Relaxed structures from a DFT study of HN(CH3)2 adsorbed on Si-terminated NbSi2(10-12)

They can include metastable forms and reference structures, such as a clean host or a free molecule. Learned potentials proposed many of the starting structures, and made any amorphous part.

A slab (C2H7NNb27Si60), relaxed in rev-vdW-DF2 with the first 45 atoms held:
97
Lattice="14.3393 0 0 -4.658 10.7008 0 0 0 25" pbc="T T F"
Si 10.837 1.617 6
Si 6.56 2.243 6.037
Si -0.275 5.184 6
Si 9.787 5.81 6.037
Si 2.952 8.751 6
Si -1.325 9.377 6.037
Si 13.782 0.504 6.487
Si 2.67 4.071 6.487
Si 5.897 7.638 6.487
Nb 8.364 0.541 6.881
Si 4.105 1.081 6.863
Nb 11.592 4.108 6.881
Si 7.332 4.648 6.863
Nb 0.479 7.674 6.881
Si 10.559 8.215 6.863
Nb 0.284 2.986 7.313
Nb 3.511 6.553 7.313
Nb 6.738 10.12 7.313
Nb 1.702 0.082 7.744
Nb 4.929 3.648 7.744
Nb 8.156 7.215 7.744
Si 9.119 3.031 7.763
Si -1.993 6.598 7.763
Si 1.234 10.165 7.763
Si 12.238 1.901 8.138
Si 1.126 5.468 8.138
Si 4.353 9.035 8.138
Si 6.803 2.023 8.588
Si 2.526 2.649 8.626
Si 10.03 5.59 8.588
Si 5.753 6.216 8.626
Si -1.082 9.157 8.588
Si 8.981 9.783 8.626
Si 9.748 0.911 9.076
Si -1.364 4.478 9.076
Si 1.863 8.045 9.076
Nb 4.331 0.947 9.47
Si 0.071 1.487 9.451
Nb 7.558 4.514 9.47
Si 3.298 5.054 9.451
Nb 10.785 8.081 9.47
Si 6.525 8.621 9.451
Nb 10.589 3.393 9.901
Nb -0.523 6.96 9.901
Nb 2.704 10.526 9.901
Nb 12.005 0.497 10.312
Si 5.088 3.43 10.32
Nb 0.892 4.063 10.306
Si 8.302 6.985 10.312
Nb 4.119 7.628 10.308
Si -2.786 10.575 10.318
Si 8.221 2.304 10.71
Si 11.455 5.862 10.702
Si 0.341 9.432 10.707
Si 2.732 2.439 11.25
Si 12.831 3.07 11.171
Si 1.719 6.637 11.182
Si 4.952 10.203 11.183
Si 5.951 6 11.268
Si 9.142 9.562 11.261
Si 5.715 1.338 11.707
Si 8.93 4.885 11.706
Si -2.161 8.444 11.713
Nb 0.31 1.402 12.019
Nb 3.534 4.95 12.037
Nb 6.765 8.515 12.041
Si 10.457 1.905 12.221
Si -0.652 5.479 12.222
Si 2.576 9.039 12.213
Nb 3.376 0.206 12.38
Nb 6.582 3.772 12.408
Nb 9.815 7.324 12.36
Si 12.268 0.247 12.941
Nb 7.968 0.888 12.867
Si 1.159 3.797 12.944
Nb 11.188 4.458 12.861
Si 4.366 7.362 12.944
Nb 0.077 8.029 12.876
Si 4.193 2.634 13.212
Si 7.458 6.205 13.206
Si -3.648 9.84 13.184
Si 12.846 2.65 13.568
Si 8.915 3.298 13.608
Si 1.697 6.173 13.575
Si -2.21 6.852 13.605
Si 4.914 9.723 13.579
Si 1.034 10.437 13.596
N -3.646 9.676 15.203
H 9.167 8.209 15.327
H -2.916 8.947 15.31
H 2.438 0.525 15.45
H 8.63 9.888 15.608
H 0.738 1.015 15.677
C 9.433 9.164 15.8
C 1.471 0.22 15.872
H 9.561 9.024 16.884
H 1.566 0.05 16.955

A slab (C2H7NNb27Si60), relaxed in rev-vdW-DF2 with the first 45 atoms held:
97
Lattice="14.3393 0 0 -4.658 10.7008 0 0 0 25" pbc="T T F"
Si 10.837 1.617 6
Si 6.56 2.243 6.037
Si -0.275 5.184 6
Si 9.787 5.81 6.037
Si 2.952 8.751 6
Si -1.325 9.377 6.037
Si 13.782 0.504 6.487
Si 2.67 4.071 6.487
Si 5.897 7.638 6.487
Nb 8.364 0.541 6.881
Si 4.105 1.081 6.863
Nb 11.592 4.108 6.881
Si 7.332 4.648 6.863
Nb 0.479 7.674 6.881
Si 10.559 8.215 6.863
Nb 0.284 2.986 7.313
Nb 3.511 6.553 7.313
Nb 6.738 10.12 7.313
Nb 1.702 0.082 7.744
Nb 4.929 3.648 7.744
Nb 8.156 7.215 7.744
Si 9.119 3.031 7.763
Si -1.993 6.598 7.763
Si 1.234 10.165 7.763
Si 12.238 1.901 8.138
Si 1.126 5.468 8.138
Si 4.353 9.035 8.138
Si 6.803 2.023 8.588
Si 2.526 2.649 8.626
Si 10.03 5.59 8.588
Si 5.753 6.216 8.626
Si -1.082 9.157 8.588
Si 8.981 9.783 8.626
Si 9.748 0.911 9.076
Si -1.364 4.478 9.076
Si 1.863 8.045 9.076
Nb 4.331 0.947 9.47
Si 0.071 1.487 9.451
Nb 7.558 4.514 9.47
Si 3.298 5.054 9.451
Nb 10.785 8.081 9.47
Si 6.525 8.621 9.451
Nb 10.589 3.393 9.901
Nb -0.523 6.96 9.901
Nb 2.704 10.526 9.901
Nb 12.007 0.494 10.309
Si 5.086 3.439 10.316
Nb 0.894 4.066 10.313
Si 8.309 6.991 10.318
Nb 4.117 7.631 10.316
Si -2.8 10.557 10.318
Si 8.224 2.307 10.704
Si 11.447 5.87 10.705
Si 0.335 9.431 10.754
Si 2.731 2.438 11.241
Si 12.839 3.069 11.182
Si 1.715 6.662 11.199
Si 9.181 9.566 11.243
Si 4.951 10.203 11.178
Si 5.96 6.006 11.254
Si 5.723 1.357 11.667
Si 8.934 4.897 11.71
Si -2.144 8.462 11.728
Nb 0.313 1.381 12.033
Nb 3.544 4.952 12.025
Nb 6.768 8.522 12.036
Si 10.465 1.898 12.209
Si -0.639 5.463 12.21
Si 2.577 9.038 12.242
Nb 3.356 0.228 12.4
Nb 6.587 3.782 12.404
Nb 9.814 7.34 12.391
Si 12.277 0.218 12.945
Nb 7.971 0.899 12.86
Si 1.177 3.737 12.95
Nb 11.192 4.443 12.859
Si 4.396 7.363 12.95
Nb 0.101 8.028 13.014
Si 4.201 2.644 13.201
Si 7.428 6.208 13.212
Si -3.689 9.773 13.192
Si 1.699 6.063 13.548
Si 12.786 2.577 13.575
Si 8.918 3.296 13.602
Si -2.241 6.813 13.56
Si 4.937 9.752 13.573
Si 1.029 10.533 13.551
N 0.097 8.21 15.48
H -0.169 7.232 15.647
H -1.926 8.821 15.662
H 2.138 7.724 15.787
H 1.747 9.455 15.939
H -0.723 10.115 15.887
C -0.947 9.06 16.097
C 1.393 8.437 16.161
H -0.981 8.907 17.189
H 1.286 8.329 17.254

A slab (C2H7NNb27Si60), relaxed in rev-vdW-DF2 with the first 45 atoms held:
97
Lattice="14.3393 0 0 -4.658 10.7008 0 0 0 25" pbc="T T F"
Si 10.837 1.617 6
Si 6.56 2.243 6.037
Si -0.275 5.184 6
Si 9.787 5.81 6.037
Si 2.952 8.751 6
Si -1.325 9.377 6.037
Si 13.782 0.504 6.487
Si 2.67 4.071 6.487
Si 5.897 7.638 6.487
Nb 8.364 0.541 6.881
Si 4.105 1.081 6.863
Nb 11.592 4.108 6.881
Si 7.332 4.648 6.863
Nb 0.479 7.674 6.881
Si 10.559 8.215 6.863
Nb 0.284 2.986 7.313
Nb 3.511 6.553 7.313
Nb 6.738 10.12 7.313
Nb 1.702 0.082 7.744
Nb 4.929 3.648 7.744
Nb 8.156 7.215 7.744
Si 9.119 3.031 7.763
Si -1.993 6.598 7.763
Si 1.234 10.165 7.763
Si 12.238 1.901 8.138
Si 1.126 5.468 8.138
Si 4.353 9.035 8.138
Si 6.803 2.023 8.588
Si 2.526 2.649 8.626
Si 10.03 5.59 8.588
Si 5.753 6.216 8.626
Si -1.082 9.157 8.588
Si 8.981 9.783 8.626
Si 9.748 0.911 9.076
Si -1.364 4.478 9.076
Si 1.863 8.045 9.076
Nb 4.331 0.947 9.47
Si 0.071 1.487 9.451
Nb 7.558 4.514 9.47
Si 3.298 5.054 9.451
Nb 10.785 8.081 9.47
Si 6.525 8.621 9.451
Nb 10.589 3.393 9.901
Nb -0.523 6.96 9.901
Nb 2.704 10.526 9.901
Nb 12.006 0.495 10.31
Si 5.09 3.421 10.321
Nb 0.896 4.067 10.313
Si 8.315 6.993 10.324
Nb 4.122 7.622 10.306
Si -2.801 10.559 10.325
Si 8.22 2.304 10.712
Si 11.451 5.867 10.711
Si 0.33 9.439 10.712
Si 12.835 3.071 11.179
Si 1.726 6.632 11.157
Si 4.952 10.2 11.176
Si 2.725 2.433 11.266
Si 5.956 5.997 11.256
Si 9.178 9.565 11.258
Si 5.701 1.321 11.727
Si 8.934 4.893 11.711
Si -2.169 8.46 11.718
Nb 0.309 1.387 12.039
Nb 3.542 4.951 12.027
Nb 6.761 8.515 12.043
Si 10.463 1.902 12.219
Si -0.672 5.459 12.201
Si 2.573 9.043 12.203
Nb 3.356 0.201 12.412
Nb 6.583 3.77 12.407
Nb 9.818 7.338 12.411
Nb 0.111 8.007 12.844
Si 12.265 0.235 12.943
Nb 7.963 0.887 12.866
Si 1.158 3.864 12.922
Nb 11.191 4.458 12.867
Si 4.347 7.385 12.928
Si 4.199 2.639 13.219
Si 7.431 6.206 13.206
Si -3.682 9.778 13.203
Si 12.821 2.614 13.575
Si 8.916 3.296 13.607
Si -2.173 6.863 13.616
Si 4.948 9.767 13.574
Si 1.039 10.4 13.617
Si 1.842 6.252 13.653
H 3.031 5.034 15.505
N 2.326 5.781 15.588
H 0.781 4.347 15.798
H 3.856 7.229 15.803
H 0.338 6.02 16.239
H 2.211 7.787 16.22
C 1.131 5.26 16.297
C 2.915 6.945 16.292
H 1.373 5.048 17.348
H 3.102 6.699 17.348

A slab (C2H7NNb27Si60), relaxed in rev-vdW-DF2 with the first 45 atoms held:
97
Lattice="14.3393 0 0 -4.658 10.7008 0 0 0 25" pbc="T T F"
Si 10.837 1.617 6
Si 6.56 2.243 6.037
Si -0.275 5.184 6
Si 9.787 5.81 6.037
Si 2.952 8.751 6
Si -1.325 9.377 6.037
Si 13.782 0.504 6.487
Si 2.67 4.071 6.487
Si 5.897 7.638 6.487
Nb 8.364 0.541 6.881
Si 4.105 1.081 6.863
Nb 11.592 4.108 6.881
Si 7.332 4.648 6.863
Nb 0.479 7.674 6.881
Si 10.559 8.215 6.863
Nb 0.284 2.986 7.313
Nb 3.511 6.553 7.313
Nb 6.738 10.12 7.313
Nb 1.702 0.082 7.744
Nb 4.929 3.648 7.744
Nb 8.156 7.215 7.744
Si 9.119 3.031 7.763
Si -1.993 6.598 7.763
Si 1.234 10.165 7.763
Si 12.238 1.901 8.138
Si 1.126 5.468 8.138
Si 4.353 9.035 8.138
Si 6.803 2.023 8.588
Si 2.526 2.649 8.626
Si 10.03 5.59 8.588
Si 5.753 6.216 8.626
Si -1.082 9.157 8.588
Si 8.981 9.783 8.626
Si 9.748 0.911 9.076
Si -1.364 4.478 9.076
Si 1.863 8.045 9.076
Nb 4.331 0.947 9.47
Si 0.071 1.487 9.451
Nb 7.558 4.514 9.47
Si 3.298 5.054 9.451
Nb 10.785 8.081 9.47
Si 6.525 8.621 9.451
Nb 10.589 3.393 9.901
Nb -0.523 6.96 9.901
Nb 2.704 10.526 9.901
Nb 12.006 0.496 10.31
Si 5.088 3.428 10.32
Nb 0.893 4.061 10.307
Si 8.305 6.988 10.315
Nb 4.12 7.628 10.307
Si -2.788 10.574 10.322
Si 8.219 2.304 10.71
Si 11.454 5.862 10.703
Si 0.341 9.435 10.708
Si 12.83 3.068 11.17
Si 1.721 6.636 11.181
Si 4.952 10.205 11.182
Si 2.736 2.434 11.251
Si 5.952 6 11.266
Si 9.147 9.571 11.286
Si 5.709 1.336 11.713
Si 8.931 4.886 11.707
Si -2.146 8.433 11.684
Nb 0.314 1.404 12.016
Nb 3.534 4.948 12.037
Nb 6.763 8.515 12.041
Si 10.456 1.909 12.224
Si -0.653 5.478 12.226
Si 2.578 9.038 12.212
Nb 3.367 0.201 12.395
Nb 6.58 3.772 12.409
Nb 9.82 7.323 12.37
Si 12.258 0.257 12.932
Nb 7.967 0.889 12.866
Si 1.158 3.802 12.941
Nb 11.19 4.462 12.863
Si 4.371 7.356 12.943
Nb 0.08 8.027 12.872
Si 4.186 2.632 13.22
Si 7.452 6.205 13.206
Si -3.655 9.816 13.209
Si 12.868 2.67 13.57
Si 8.914 3.302 13.61
Si 1.7 6.174 13.575
Si -2.214 6.882 13.605
Si 4.906 9.718 13.577
Si 1.037 10.433 13.596
H 0.024 0.196 15.18
N -4.078 10.028 15.204
H 8.504 8.851 15.262
H 2.372 0.418 15.509
H 10 8.012 15.764
C 9.441 8.957 15.822
H -2.206 9.384 15.936
C -2.833 10.286 15.973
H 9.23 9.202 16.874
H -3.078 10.53 17.017

A slab (C2H7NNb27Si60), relaxed in rev-vdW-DF2 with the first 45 atoms held:
97
Lattice="14.3393 0 0 -4.658 10.7008 0 0 0 25" pbc="T T F"
Si 10.837 1.617 6
Si 6.56 2.243 6.037
Si -0.275 5.184 6
Si 9.787 5.81 6.037
Si 2.952 8.751 6
Si -1.325 9.377 6.037
Si 13.782 0.504 6.487
Si 2.67 4.071 6.487
Si 5.897 7.638 6.487
Nb 8.364 0.541 6.881
Si 4.105 1.081 6.863
Nb 11.592 4.108 6.881
Si 7.332 4.648 6.863
Nb 0.479 7.674 6.881
Si 10.559 8.215 6.863
Nb 0.284 2.986 7.313
Nb 3.511 6.553 7.313
Nb 6.738 10.12 7.313
Nb 1.702 0.082 7.744
Nb 4.929 3.648 7.744
Nb 8.156 7.215 7.744
Si 9.119 3.031 7.763
Si -1.993 6.598 7.763
Si 1.234 10.165 7.763
Si 12.238 1.901 8.138
Si 1.126 5.468 8.138
Si 4.353 9.035 8.138
Si 6.803 2.023 8.588
Si 2.526 2.649 8.626
Si 10.03 5.59 8.588
Si 5.753 6.216 8.626
Si -1.082 9.157 8.588
Si 8.981 9.783 8.626
Si 9.748 0.911 9.076
Si -1.364 4.478 9.076
Si 1.863 8.045 9.076
Nb 4.331 0.947 9.47
Si 0.071 1.487 9.451
Nb 7.558 4.514 9.47
Si 3.298 5.054 9.451
Nb 10.785 8.081 9.47
Si 6.525 8.621 9.451
Nb 10.589 3.393 9.901
Nb -0.523 6.96 9.901
Nb 2.704 10.526 9.901
Nb 12.001 0.494 10.305
Si 5.079 3.418 10.323
Nb 0.897 4.056 10.307
Si 8.309 6.986 10.32
Nb 4.122 7.624 10.308
Si -2.773 10.563 10.359
Si 8.218 2.304 10.706
Si 11.446 5.871 10.707
Si 0.318 9.446 10.728
Si 12.829 3.075 11.182
Si 1.719 6.638 11.181
Si 9.161 9.543 11.197
Si 4.954 10.201 11.172
Si 2.719 2.402 11.278
Si 5.952 5.993 11.252
Si 5.689 1.301 11.729
Si 8.938 4.889 11.704
Si -2.188 8.475 11.744
Nb 0.281 1.378 12.026
Nb 3.535 4.955 12.029
Nb 6.761 8.512 12.032
Si 10.464 1.894 12.208
Si -0.656 5.461 12.196
Si 2.596 9.012 12.191
Nb 6.592 3.767 12.402
Nb 9.806 7.329 12.404
Nb 3.319 0.21 12.587
Si 12.274 0.212 12.939
Nb 7.971 0.88 12.854
Si 1.12 3.779 12.936
Nb 11.188 4.449 12.862
Si 4.391 7.355 12.948
Nb 0.083 8.004 12.862
Si 4.257 2.707 13.175
Si 7.433 6.201 13.202
Si -3.82 9.77 13.171
Si 12.775 2.578 13.576
Si 8.925 3.29 13.599
Si 1.675 6.125 13.573
Si -2.185 6.827 13.587
Si 4.935 9.735 13.566
Si 1.115 10.37 13.585
N 3.019 0.312 15.143
H 2.238 2.282 15.197
H 3.964 0.686 15.298
H 1.041 0.993 15.455
H -0.954 9.066 15.622
C 2.069 1.31 15.679
H -2.717 9.288 15.728
C -1.745 9.763 15.925
H 2.185 1.413 16.772
H -1.662 9.968 17.007
